Relaxed structures from a DFT study of an adatom of Cu on free-standing monolayer 2H-MoSe2

They can include metastable forms and reference structures, such as a clean host or a free molecule. Learned potentials proposed many of the starting structures, and made any amorphous part.

A slab (CuMo36Se72, charge -1), relaxed in HSE06:
109
Lattice="19.6876 0 0 -9.8438 17.05 0 0 0 19" pbc="T T F"
Se 9.845 1.892 6.948
Se 8.202 4.737 6.948
Se 11.487 4.737 6.948
Se 0.001 1.871 6.991
Se 3.279 1.891 6.959
Se 6.561 1.893 6.952
Se 13.129 1.893 6.952
Se 16.41 1.89 6.959
Se -1.635 4.726 6.968
Se 1.637 4.726 6.968
Se 4.918 4.738 6.954
Se 14.771 4.738 6.954
Se -3.278 7.579 6.961
Se 0.001 7.576 6.964
Se 3.279 7.579 6.961
Se 6.56 7.581 6.954
Se 9.844 7.581 6.952
Se 13.129 7.581 6.954
Se -4.927 10.428 6.968
Se -1.641 10.42 6.964
Se 1.642 10.42 6.964
Se 4.929 10.428 6.968
Se 8.205 10.423 6.959
Se 11.483 10.424 6.959
Se -6.582 13.272 6.991
Se -3.291 13.262 6.968
Se 0.001 13.258 6.961
Se 3.293 13.262 6.968
Se 6.583 13.272 6.991
Se 9.845 13.284 6.992
Se -8.223 16.091 6.992
Se -4.926 16.102 6.959
Se -1.641 16.098 6.954
Se 1.642 16.098 6.954
Se 4.927 16.102 6.959
Se 8.224 16.091 6.992
Mo 3.286 0.002 8.598
Mo 6.567 -0.001 8.603
Mo 9.844 -0.001 8.601
Mo 13.122 -0.001 8.603
Mo 16.403 0.002 8.598
Mo 1.649 2.835 8.621
Mo 4.924 2.845 8.603
Mo 8.205 2.842 8.597
Mo 11.484 2.842 8.597
Mo 14.765 2.845 8.603
Mo 18.041 2.835 8.622
Mo -3.28 5.683 8.609
Mo 0.001 5.685 8.616
Mo 3.282 5.683 8.609
Mo 6.563 5.683 8.601
Mo 9.844 5.682 8.597
Mo 13.126 5.683 8.601
Mo -4.921 8.525 8.609
Mo -1.639 8.525 8.613
Mo 1.64 8.525 8.613
Mo 4.922 8.525 8.609
Mo 8.202 8.522 8.603
Mo 11.487 8.522 8.603
Mo -3.279 11.366 8.616
Mo 0.001 11.366 8.613
Mo 3.281 11.366 8.616
Mo 6.573 11.363 8.622
Mo 9.844 11.362 8.598
Mo 13.116 11.364 8.621
Mo -4.923 14.218 8.621
Mo -1.64 14.208 8.609
Mo 1.641 14.208 8.609
Mo 4.925 14.218 8.621
Mo 8.218 14.216 8.67
Mo 11.471 14.216 8.67
Mo 9.844 17.034 8.669
Se 6.567 1.896 10.248
Se 9.844 1.897 10.248
Se 13.122 1.897 10.248
Se 8.206 4.735 10.248
Se 11.483 4.735 10.248
Se 9.845 7.573 10.248
Se 0.001 1.91 10.287
Se 3.295 1.892 10.265
Se 16.394 1.892 10.265
Se -1.644 4.735 10.263
Se 1.645 4.735 10.263
Se 4.925 4.736 10.254
Se 14.764 4.736 10.254
Se -3.282 7.577 10.259
Se 0.001 7.579 10.265
Se 3.284 7.577 10.259
Se 6.565 7.575 10.254
Se 13.124 7.575 10.254
Se -4.924 10.416 10.263
Se -1.639 10.418 10.265
Se 1.64 10.418 10.265
Se 4.925 10.416 10.263
Se 8.212 10.409 10.265
Se 11.476 10.409 10.265
Se -6.548 13.253 10.287
Se -3.279 13.265 10.263
Se 0.001 13.263 10.259
Se 3.281 13.264 10.263
Se 6.549 13.253 10.287
Se -4.917 16.115 10.265
Se -1.639 16.105 10.254
Se 1.64 16.105 10.254
Se 4.918 16.115 10.265
Se 9.845 13.273 10.351
Se -8.213 16.097 10.35
Se 8.214 16.097 10.351
Cu 9.844 15.157 12.052

A slab (CuMo36Se72, charge +1), relaxed in rev-vdW-DF2:
109
Lattice="19.8217 0 0 -9.9108 17.1661 0 0 0 19" pbc="T T F"
Se 6.604 1.911 7.226
Se 9.911 1.91 7.213
Se 13.218 1.911 7.226
Se -1.654 4.756 7.243
Se 1.654 4.756 7.243
Se 4.957 4.763 7.226
Se 8.26 4.768 7.213
Se 11.562 4.768 7.213
Se 14.865 4.763 7.226
Se -3.305 7.626 7.215
Se 0 7.619 7.222
Se 3.305 7.626 7.215
Se 6.61 7.627 7.214
Se 9.911 7.628 7.213
Se 13.212 7.627 7.214
Se -4.959 10.49 7.215
Se -1.653 10.489 7.212
Se 1.654 10.489 7.213
Se 4.959 10.49 7.215
Se 8.264 10.491 7.226
Se 11.558 10.491 7.226
Se -6.618 13.354 7.242
Se -3.312 13.356 7.221
Se 0 13.353 7.212
Se 3.312 13.356 7.222
Se 6.618 13.354 7.243
Se -4.964 16.22 7.242
Se -1.653 16.215 7.215
Se 1.654 16.215 7.215
Se 4.964 16.22 7.242
Se 0 1.889 7.312
Se 3.302 1.906 7.255
Se 16.519 1.906 7.255
Se 9.911 13.352 7.255
Se -8.275 16.221 7.311
Se 8.274 16.221 7.311
Mo 3.326 0.016 8.943
Mo 6.617 0.003 8.899
Mo 9.911 0.002 8.887
Mo 13.204 0.003 8.899
Mo 16.496 0.016 8.943
Mo 1.677 2.871 8.943
Mo 4.963 2.865 8.914
Mo 8.262 2.864 8.89
Mo 11.559 2.864 8.89
Mo 14.859 2.865 8.914
Mo 18.145 2.871 8.943
Mo 0 5.72 8.909
Mo 3.311 5.728 8.9
Mo 6.612 5.723 8.891
Mo 9.911 5.721 8.887
Mo 13.21 5.723 8.891
Mo 16.51 5.728 8.9
Mo -1.654 8.582 8.888
Mo 1.654 8.582 8.888
Mo 4.958 8.581 8.887
Mo 8.26 8.578 8.891
Mo 11.561 8.578 8.89
Mo 14.864 8.581 8.887
Mo -3.305 11.442 8.888
Mo 0 11.443 8.884
Mo 3.305 11.442 8.888
Mo 6.605 11.433 8.9
Mo 9.911 11.435 8.914
Mo 13.216 11.433 8.899
Mo -4.956 14.305 8.909
Mo -1.651 14.306 8.888
Mo 1.651 14.306 8.888
Mo 4.957 14.305 8.909
Mo 8.262 14.277 8.943
Mo 11.56 14.277 8.943
Mo 0 -0.001 8.999
Se 3.335 1.924 10.61
Se 6.627 1.911 10.574
Se 9.911 1.908 10.562
Se 13.195 1.911 10.574
Se 16.487 1.924 10.61
Se 0 2.033 10.646
Se -1.671 4.805 10.589
Se 1.67 4.805 10.589
Se 4.969 4.782 10.574
Se 8.264 4.77 10.563
Se 11.558 4.771 10.563
Se 14.853 4.782 10.574
Se -3.308 7.64 10.565
Se 0 7.64 10.567
Se 3.308 7.64 10.566
Se 6.608 7.628 10.563
Se 9.911 7.623 10.563
Se 13.213 7.628 10.563
Se -4.948 10.48 10.565
Se -1.65 10.491 10.559
Se 1.65 10.491 10.559
Se 4.948 10.48 10.566
Se 8.253 10.471 10.574
Se 11.569 10.471 10.574
Se -6.584 13.316 10.588
Se -3.293 13.345 10.566
Se 0 13.349 10.559
Se 3.293 13.345 10.567
Se 6.584 13.316 10.589
Se 9.911 13.316 10.609
Se -8.149 16.149 10.646
Se 8.149 16.149 10.646
Se -4.913 16.209 10.588
Se -1.64 16.21 10.565
Se 1.64 16.21 10.565
Se 4.913 16.209 10.589
Cu 0 -0.001 11.788

A slab (CuMo36Se72, net moment 1 μB), relaxed in rev-vdW-DF2:
109
Lattice="19.8217 0 0 -9.9108 17.1661 0 0 0 19" pbc="T T F"
Se 6.605 1.908 7.132
Se 9.911 1.907 7.125
Se 13.217 1.908 7.132
Se -1.652 4.758 7.145
Se 1.652 4.757 7.145
Se 4.955 4.766 7.132
Se 8.259 4.768 7.124
Se 11.563 4.768 7.124
Se 14.867 4.766 7.132
Se -3.303 7.628 7.127
Se 0 7.622 7.132
Se 3.303 7.628 7.127
Se 6.607 7.629 7.124
Se 9.911 7.63 7.124
Se 13.214 7.629 7.125
Se -4.957 10.492 7.127
Se -1.653 10.49 7.127
Se 1.652 10.49 7.127
Se 4.957 10.492 7.127
Se 8.261 10.492 7.132
Se 11.561 10.492 7.132
Se -6.616 13.357 7.145
Se -3.31 13.355 7.132
Se 0 13.352 7.127
Se 3.31 13.355 7.132
Se 6.617 13.357 7.145
Se -4.965 16.218 7.145
Se -1.654 16.213 7.127
Se 1.654 16.213 7.127
Se 4.965 16.218 7.145
Se 0 1.889 7.188
Se 3.302 1.906 7.151
Se 16.52 1.906 7.151
Se 9.911 13.354 7.151
Se -8.275 16.222 7.188
Se 8.275 16.222 7.188
Mo 3.314 0.014 8.833
Mo 6.613 0.002 8.806
Mo 9.911 0 8.798
Mo 13.209 0.002 8.806
Mo 16.507 0.013 8.832
Mo 1.669 2.863 8.832
Mo 4.962 2.864 8.811
Mo 8.261 2.863 8.798
Mo 11.561 2.863 8.798
Mo 14.86 2.865 8.811
Mo 18.153 2.864 8.833
Mo -3.308 5.726 8.806
Mo 0 5.721 8.814
Mo 3.308 5.726 8.806
Mo 6.61 5.723 8.798
Mo 9.911 5.722 8.795
Mo 13.212 5.723 8.798
Mo -4.956 8.583 8.798
Mo -1.652 8.583 8.8
Mo 1.652 8.583 8.8
Mo 4.956 8.583 8.798
Mo 8.259 8.58 8.798
Mo 11.562 8.58 8.798
Mo -3.304 11.444 8.8
Mo 0 11.444 8.798
Mo 3.303 11.444 8.8
Mo 6.606 11.438 8.806
Mo 9.911 11.437 8.811
Mo 13.216 11.438 8.806
Mo -4.956 14.305 8.814
Mo -1.651 14.305 8.801
Mo 1.651 14.305 8.8
Mo 4.956 14.305 8.814
Mo 8.265 14.289 8.832
Mo 11.557 14.289 8.833
Mo 0 0 8.879
Se 3.327 1.92 10.507
Se 6.618 1.911 10.478
Se 9.911 1.908 10.471
Se 13.204 1.911 10.478
Se 16.495 1.92 10.507
Se -1.662 4.789 10.489
Se 1.662 4.789 10.489
Se 4.964 4.776 10.478
Se 8.262 4.77 10.47
Se 11.56 4.77 10.47
Se 14.858 4.776 10.478
Se -3.306 7.635 10.474
Se 0 7.636 10.477
Se 3.306 7.635 10.474
Se 6.608 7.629 10.471
Se 9.911 7.626 10.47
Se 13.214 7.629 10.471
Se -4.952 10.486 10.474
Se -1.651 10.491 10.472
Se 1.651 10.491 10.472
Se 4.952 10.486 10.474
Se 8.256 10.479 10.478
Se 11.565 10.479 10.478
Se -6.595 13.332 10.489
Se -3.298 13.348 10.477
Se 0 13.35 10.472
Se 3.298 13.348 10.477
Se 6.595 13.332 10.489
Se 9.911 13.325 10.507
Se -4.933 16.211 10.489
Se -1.646 16.211 10.474
Se 1.646 16.211 10.474
Se 4.933 16.211 10.489
Se 0 1.982 10.551
Se -8.195 16.175 10.551
Se 8.195 16.175 10.551
Cu 0 0 11.876

A slab (CuMo36Se72, charge -1), relaxed in rev-vdW-DF2:
109
Lattice="19.8217 0 0 -9.9108 17.1661 0 0 0 19" pbc="T T F"
Se 0 1.882 6.999
Se 3.3 1.907 6.965
Se 6.604 1.906 6.959
Se 9.911 1.906 6.955
Se 13.217 1.906 6.958
Se 16.523 1.907 6.964
Se -1.646 4.759 6.976
Se 1.646 4.759 6.976
Se 4.951 4.771 6.96
Se 8.258 4.769 6.955
Se 11.565 4.77 6.955
Se 14.871 4.771 6.961
Se -3.301 7.631 6.97
Se -0.001 7.629 6.972
Se 3.301 7.631 6.969
Se 6.603 7.632 6.96
Se 9.911 7.633 6.959
Se 13.219 7.633 6.962
Se -4.961 10.5 6.977
Se -1.653 10.491 6.973
Se 1.652 10.491 6.972
Se 4.96 10.5 6.975
Se 8.259 10.495 6.965
Se 11.564 10.495 6.966
Se 0 13.348 6.969
Se -6.629 13.364 7.001
Se -3.315 13.352 6.977
Se 3.315 13.352 6.975
Se 6.629 13.364 6.998
Se 9.911 13.374 7.002
Se -8.278 16.202 7.005
Se -4.958 16.209 6.965
Se -1.652 16.207 6.961
Se 1.652 16.208 6.96
Se 4.959 16.21 6.964
Se 8.278 16.202 7.003
Mo 3.312 0.005 8.626
Mo 6.611 -0.001 8.632
Mo 9.911 0 8.63
Mo 13.211 -0.001 8.631
Mo 16.512 0.005 8.625
Mo 4.956 2.865 8.632
Mo 8.26 2.862 8.626
Mo 11.562 2.862 8.626
Mo 14.866 2.865 8.632
Mo -3.303 5.722 8.64
Mo 0 5.725 8.647
Mo 3.303 5.722 8.639
Mo 6.607 5.722 8.63
Mo 9.911 5.721 8.626
Mo 13.215 5.722 8.631
Mo -4.955 8.584 8.64
Mo -1.651 8.584 8.645
Mo 1.65 8.584 8.644
Mo 4.955 8.584 8.638
Mo 8.256 8.58 8.631
Mo 11.565 8.58 8.633
Mo -3.302 11.443 8.648
Mo 0 11.443 8.644
Mo 3.301 11.443 8.646
Mo 9.911 11.437 8.626
Mo -1.652 14.305 8.64
Mo 1.652 14.305 8.639
Mo 1.658 2.854 8.652
Mo 18.164 2.854 8.652
Mo 6.616 11.442 8.651
Mo 13.205 11.443 8.654
Mo -4.959 14.314 8.654
Mo 4.959 14.315 8.651
Mo 8.272 14.312 8.701
Mo 11.549 14.312 8.703
Mo 9.91 17.152 8.702
Se 0 1.922 10.343
Se 3.317 1.906 10.317
Se 6.611 1.91 10.3
Se 9.911 1.911 10.3
Se 13.211 1.909 10.299
Se 16.506 1.906 10.317
Se -1.655 4.768 10.316
Se 1.655 4.768 10.316
Se 4.959 4.768 10.307
Se 8.262 4.767 10.3
Se 11.56 4.767 10.3
Se 14.863 4.768 10.307
Se -3.306 7.628 10.313
Se 0 7.632 10.319
Se 3.305 7.629 10.311
Se 6.609 7.627 10.306
Se 9.911 7.625 10.3
Se 13.212 7.627 10.308
Se -4.958 10.488 10.318
Se -1.65 10.489 10.32
Se 1.65 10.489 10.319
Se 4.957 10.488 10.315
Se 8.266 10.48 10.317
Se 11.554 10.481 10.318
Se -6.595 13.344 10.345
Se 6.595 13.344 10.342
Se -3.302 13.355 10.317
Se 0.001 13.354 10.312
Se 3.303 13.355 10.315
Se -4.951 16.225 10.318
Se -1.65 16.216 10.307
Se 1.651 16.216 10.307
Se 4.951 16.225 10.316
Se 9.91 13.353 10.403
Se -8.259 16.213 10.403
Se 8.26 16.212 10.404
Cu 9.912 15.258 12.045
